Relaxed structures from a DFT study of Y on Sn's site in SnO2 (P42/mnm)

They can include metastable forms and reference structures, such as a clean host or a free molecule. Learned potentials proposed many of the starting structures, and made any amorphous part.

A periodic cell (O80Sn39Y, charge +1, net moment 2 μB), relaxed in HSEsol:
120
Lattice="9.4363 -4.7181 -6.3447 -4.7181 -9.4363 6.3447 -9.4363 4.7181 -6.3447" pbc="T T T"
O 1.011 -0.999 -11.335
O 1.406 -3.198 -9.517
O -1.525 -1.466 -9.517
Y 0.261 -0.257 -9.517
O -3.228 1.418 -9.517
O -3.834 -5.633 -7.924
O -0.899 -3.797 -7.921
O 3.843 -3.83 -7.943
Sn -2.377 -2.399 -7.937
Sn 2.42 -2.414 -7.894
O -3.796 -0.942 -7.927
O -5.581 0.901 -7.943
O 1.011 -0.998 -7.698
O -1.454 -1.414 -6.363
Sn -4.706 -0.029 -6.35
O -7.92 1.376 -6.376
O -3.266 1.434 -6.364
O -3.317 -7.96 -6.323
O 3.278 -6.172 -6.345
O -1.446 -6.145 -6.348
Sn -4.732 -4.709 -6.339
Sn 0.021 -4.721 -6.342
Sn 4.731 -4.747 -6.338
O -3.271 -3.283 -6.336
O 1.516 -3.342 -6.312
O 6.17 -3.284 -6.324
O -6.159 -1.454 -6.344
Sn 0.07 -0.064 -6.239
O -5.652 -8.5 -4.848
O -0.933 -8.515 -4.751
O 3.781 -8.531 -4.766
Sn 2.351 -7.082 -4.757
Sn 7.059 -7.118 -4.752
Sn -7.164 -6.992 -4.756
O 5.64 -5.66 -4.762
O -3.809 -5.616 -4.763
O 0.911 -5.649 -4.756
O -0.881 -3.778 -4.765
Sn -7.082 -2.356 -4.756
Sn -2.34 -2.366 -4.761
O -3.781 -0.93 -4.769
Sn -7.016 2.304 -4.795
Sn -2.34 -7.032 -4.75
O -5.658 -3.816 -4.749
O 3.855 -3.817 -4.746
Sn 2.41 -2.389 -4.745
O -8.506 -0.899 -4.749
O 0.962 -0.949 -4.688
O -5.593 0.888 -4.746
O -1.512 -10.837 -3.172
Sn -0.006 -9.44 -3.172
Sn 4.685 -9.445 -3.172
O 1.439 -8.005 -3.172
O 6.137 -8.043 -3.172
O -3.272 -7.889 -3.172
O -6.143 -6.198 -3.172
O 3.276 -6.178 -3.172
O -1.421 -6.109 -3.172
Sn 4.74 -4.76 -3.172
Sn -4.71 -4.71 -3.172
Sn 0.028 -4.702 -3.172
Sn -9.498 -4.646 -3.172
O -3.265 -3.271 -3.172
O 1.501 -3.311 -3.172
O -8.024 -3.245 -3.172
O -6.147 -1.456 -3.172
O -10.89 -1.427 -3.172
O -1.438 -1.439 -3.172
Sn -9.434 0.01 -3.172
Sn -4.679 -0.045 -3.172
O -3.263 1.425 -3.172
O 0.962 -0.949 -1.656
Sn 2.353 -11.805 -1.582
O 0.902 -10.363 -1.584
O -0.933 -8.515 -1.593
O 3.781 -8.531 -1.578
Sn 2.351 -7.082 -1.587
Sn -7.164 -6.992 -1.588
Sn -2.34 -7.032 -1.595
O -8.546 -5.565 -1.605
O -3.809 -5.616 -1.581
O 0.911 -5.649 -1.588
O -10.399 -3.784 -1.566
O -5.658 -3.816 -1.595
O -0.881 -3.778 -1.579
Sn -7.082 -2.356 -1.588
Sn -2.341 -2.366 -1.583
Sn 2.41 -2.389 -1.599
Sn -11.821 -2.328 -1.582
O -8.506 -0.899 -1.595
O -3.781 -0.93 -1.575
O -5.652 -8.501 -1.496
Sn 0.07 -0.065 -0.105
O -1.369 -10.927 0.028
O 3.262 -10.886 0.015
Sn -0.019 -9.411 -0.01
O -3.317 -7.96 -0.021
O 1.429 -7.984 0.004
O -10.805 -6.209 -0.027
O -6.174 -6.168 -0.015
O -1.446 -6.145 0.004
Sn -9.455 -4.693 0.011
Sn -4.732 -4.709 -0.005
Sn 0.021 -4.721 -0.002
O -8.007 -3.266 -0.003
O -3.271 -3.283 -0.008
O -1.454 -1.414 0.019
O 0.89 -10.283 1.606
O -5.626 -8.529 1.594
O -0.963 -8.502 1.566
Sn -7.083 -7.087 1.582
Sn -2.385 -7.046 1.583
O -8.534 -5.645 1.585
O -3.834 -5.633 1.58
O -0.899 -3.797 1.577
O -1.4 -10.893 3.173
Sn -4.717 -9.43 3.173
O -3.285 -7.975 3.173
O -6.176 -6.177 3.173
O -5.626 -8.529 4.752

A periodic cell (O80Sn39Y, net moment 1 μB), relaxed in HSEsol:
120
Lattice="9.4363 -4.7181 -6.3447 -4.7181 -9.4363 6.3447 -9.4363 4.7181 -6.3447" pbc="T T T"
O 0.991 -0.985 -11.299
Y 0.115 -0.113 -9.576
O 1.424 -3.235 -9.516
O -1.538 -1.501 -9.494
O -3.24 1.419 -9.495
O -3.822 -5.633 -7.927
O -0.91 -3.81 -7.919
O 3.81 -3.822 -7.941
Sn -2.392 -2.41 -7.933
Sn 2.387 -2.38 -7.908
O -3.812 -0.942 -7.917
O -5.607 0.914 -7.941
O 0.972 -0.965 -7.768
O 6.127 -3.258 -6.356
O -1.458 -1.42 -6.36
O -7.929 1.383 -6.368
O -3.281 1.444 -6.358
O -3.268 -7.969 -6.345
O 3.279 -6.168 -6.347
O -1.435 -6.143 -6.343
Sn -4.74 -4.718 -6.343
Sn 0.018 -4.717 -6.34
Sn 4.726 -4.731 -6.345
O -3.279 -3.287 -6.331
O 1.491 -3.313 -6.318
O -6.165 -1.451 -6.343
Sn -4.725 -0.013 -6.349
Sn 0.082 -0.08 -6.245
O -5.656 -8.497 -4.861
O 3.781 -8.534 -4.767
Sn -7.065 -7.092 -4.77
Sn 2.358 -7.077 -4.757
Sn 7.06 -7.1 -4.756
Sn -2.352 -7.038 -4.753
O 5.628 -5.65 -4.762
O -3.812 -5.617 -4.764
O 0.928 -5.631 -4.756
O -0.888 -3.774 -4.764
Sn -7.079 -2.359 -4.756
Sn -2.352 -2.359 -4.758
O -8.512 -0.909 -4.75
O -3.796 -0.922 -4.767
O -5.617 0.899 -4.75
Sn -7.044 2.333 -4.784
O -0.924 -8.506 -4.749
O -5.646 -3.809 -4.746
O 3.834 -3.821 -4.744
Sn 2.407 -2.388 -4.743
O 0.96 -0.95 -4.68
O -1.477 -10.857 -3.172
Sn 4.69 -9.452 -3.175
Sn -0.008 -9.434 -3.172
O 1.441 -7.998 -3.175
O 6.127 -8.044 -3.181
O -6.142 -6.194 -3.151
O 3.277 -6.171 -3.17
O -1.409 -6.109 -3.179
Sn -9.465 -4.678 -3.186
Sn -4.712 -4.72 -3.168
Sn 0.026 -4.699 -3.171
Sn 4.737 -4.746 -3.165
O -8.009 -3.257 -3.173
O -3.27 -3.274 -3.171
O 1.482 -3.29 -3.162
O -6.154 -1.453 -3.172
O -10.885 -1.433 -3.176
O -1.443 -1.442 -3.172
Sn -9.435 0.01 -3.172
Sn -4.702 -0.024 -3.172
O -3.276 1.434 -3.182
O -3.223 -7.89 -3.149
Sn 2.343 -11.798 -1.59
O 0.907 -10.357 -1.599
O -0.902 -8.516 -1.572
O 3.79 -8.521 -1.586
Sn 2.352 -7.082 -1.587
Sn -7.176 -6.983 -1.585
Sn -2.314 -7.038 -1.588
O -8.548 -5.563 -1.592
O -3.795 -5.618 -1.577
O 0.912 -5.647 -1.584
O -10.37 -3.782 -1.586
O -5.654 -3.814 -1.591
O -0.893 -3.792 -1.58
Sn -7.08 -2.356 -1.587
Sn -2.349 -2.366 -1.582
Sn 2.379 -2.356 -1.584
Sn -11.805 -2.338 -1.582
O -8.509 -0.905 -1.592
O -3.796 -0.927 -1.586
O 0.927 -0.918 -1.6
O -5.681 -8.475 -1.433
O -1.391 -10.914 0.025
O 3.238 -10.85 -0.016
Sn 0.018 -9.449 0.003
O -3.302 -7.971 -0.016
O 1.444 -7.996 0.006
O -10.812 -6.198 -0.019
O -6.176 -6.162 -0.011
O -1.439 -6.148 0.013
Sn -9.462 -4.684 0.012
Sn -4.725 -4.715 -0.003
Sn 0.019 -4.714 0.001
O -8.005 -3.261 0
O -3.282 -3.284 -0.003
O -1.456 -1.451 -0.002
O 0.931 -10.345 1.61
O -5.62 -8.538 1.597
O -0.935 -8.517 1.566
Sn -7.08 -7.09 1.58
Sn -2.374 -7.065 1.585
O -8.526 -5.633 1.581
O -3.829 -5.647 1.579
O -0.906 -3.801 1.58
O -1.414 -10.885 3.179
Sn -4.717 -9.433 3.195
O -3.276 -7.984 3.172
O -6.177 -6.173 3.164
O -5.644 -8.51 4.741
Sn -4.725 -9.424 6.313

A periodic cell (O80Sn39Y, charge -1), relaxed in HSEsol:
120
Lattice="9.4363 -4.7181 -6.3447 -4.7181 -9.4363 6.3447 -9.4363 4.7181 -6.3447" pbc="T T T"
O 0.958 -0.959 -11.245
O 1.431 -3.255 -9.517
O -1.537 -1.529 -9.517
Y 0 0 -9.517
O -3.258 1.429 -9.517
O -3.818 -5.647 -7.927
O -0.917 -3.814 -7.922
O 3.789 -3.812 -7.939
Sn -2.386 -2.388 -7.931
Sn 2.361 -2.357 -7.915
O -3.822 -0.929 -7.918
O -5.628 0.911 -7.943
O 0.958 -0.959 -7.789
O -1.43 -6.148 -6.351
O 6.111 -3.247 -6.363
O -7.952 1.404 -6.366
O -3.257 -7.98 -6.35
O 3.272 -6.164 -6.347
Sn -4.733 -4.723 -6.346
Sn 0.015 -4.713 -6.343
Sn 4.707 -4.715 -6.346
O -3.289 -3.288 -6.338
O 1.485 -3.315 -6.323
O -1.462 -1.456 -6.339
O -6.164 -1.446 -6.342
Sn -4.729 0.003 -6.343
Sn 0 0 -6.319
O -3.325 1.471 -6.326
O -5.677 -8.477 -4.9
O -0.897 -8.507 -4.771
O 3.792 -8.522 -4.759
Sn -7.08 -7.079 -4.775
Sn 2.359 -7.077 -4.757
Sn 7.05 -7.106 -4.758
Sn -2.332 -7.048 -4.758
O -3.802 -5.622 -4.767
O 0.925 -5.633 -4.758
O 5.615 -5.648 -4.771
O -5.64 -3.805 -4.752
O -0.901 -3.789 -4.762
Sn -7.078 -2.359 -4.757
Sn -2.361 -2.362 -4.76
Sn 2.373 -2.356 -4.756
O -8.515 -0.913 -4.752
O -3.811 -0.92 -4.758
Sn -7.075 2.361 -4.775
O 3.808 -3.807 -4.747
O 0.922 -0.919 -4.737
O -5.648 0.906 -4.75
O -1.461 -10.866 -3.172
Sn 4.697 -9.456 -3.172
Sn -0.015 -9.426 -3.172
O 1.442 -7.991 -3.172
O 6.121 -8.043 -3.172
O -3.182 -7.907 -3.172
O -6.15 -6.181 -3.172
O 3.276 -6.163 -3.172
O -1.404 -6.112 -3.172
Sn -9.433 -4.712 -3.172
Sn -4.718 -4.729 -3.172
Sn 0.02 -4.698 -3.172
Sn 4.732 -4.728 -3.172
O -7.995 -3.269 -3.172
O -3.276 -3.279 -3.172
O 1.461 -3.271 -3.172
O -10.88 -1.439 -3.172
O -6.16 -1.449 -3.172
O -1.451 -1.444 -3.172
Sn -9.437 0.011 -3.172
Sn -4.722 -0.006 -3.172
Sn 0 0 -3.172
O -3.29 1.442 -3.172
Sn 2.345 -11.799 -1.588
O 0.91 -10.347 -1.598
O -0.897 -8.507 -1.574
O 3.792 -8.522 -1.586
Sn -7.08 -7.079 -1.57
Sn 2.359 -7.077 -1.587
Sn -2.332 -7.048 -1.586
O -8.507 -5.624 -1.594
O -3.802 -5.622 -1.577
O 0.925 -5.633 -1.586
O -10.344 -3.798 -1.586
O -5.64 -3.805 -1.592
O -0.901 -3.789 -1.582
Sn -11.794 -2.357 -1.584
Sn -7.078 -2.359 -1.587
Sn -2.361 -2.362 -1.584
Sn 2.373 -2.356 -1.588
O -8.515 -0.913 -1.592
O -3.811 -0.92 -1.586
O 0.922 -0.919 -1.607
O -5.677 -8.477 -1.444
O -1.394 -10.907 0.019
O 3.233 -10.84 -0.021
Sn 0.01 -9.44 0.002
O -3.257 -7.98 0.005
O 1.445 -7.991 0.003
O -10.83 -6.189 -0.018
O -6.203 -6.122 0.021
O -1.43 -6.148 0.007
Sn -9.426 -4.722 -0.001
Sn -4.733 -4.723 0.002
Sn 0.015 -4.713 -0.001
O -7.991 -3.273 -0.002
O -3.289 -3.288 -0.006
O -1.462 -1.456 -0.005
Sn 0 0 -0.026
O 0.929 -10.342 1.595
O -5.641 -8.517 1.608
O -0.907 -8.516 1.586
Sn -7.091 -7.081 1.588
Sn -2.358 -7.075 1.585
O -8.527 -5.629 1.598
O -3.818 -5.647 1.583
O -0.917 -3.814 1.577
O -1.429 -10.878 3.173
O -3.268 -7.992 3.173
O -6.18 -6.165 3.173
O -5.641 -8.517 4.737
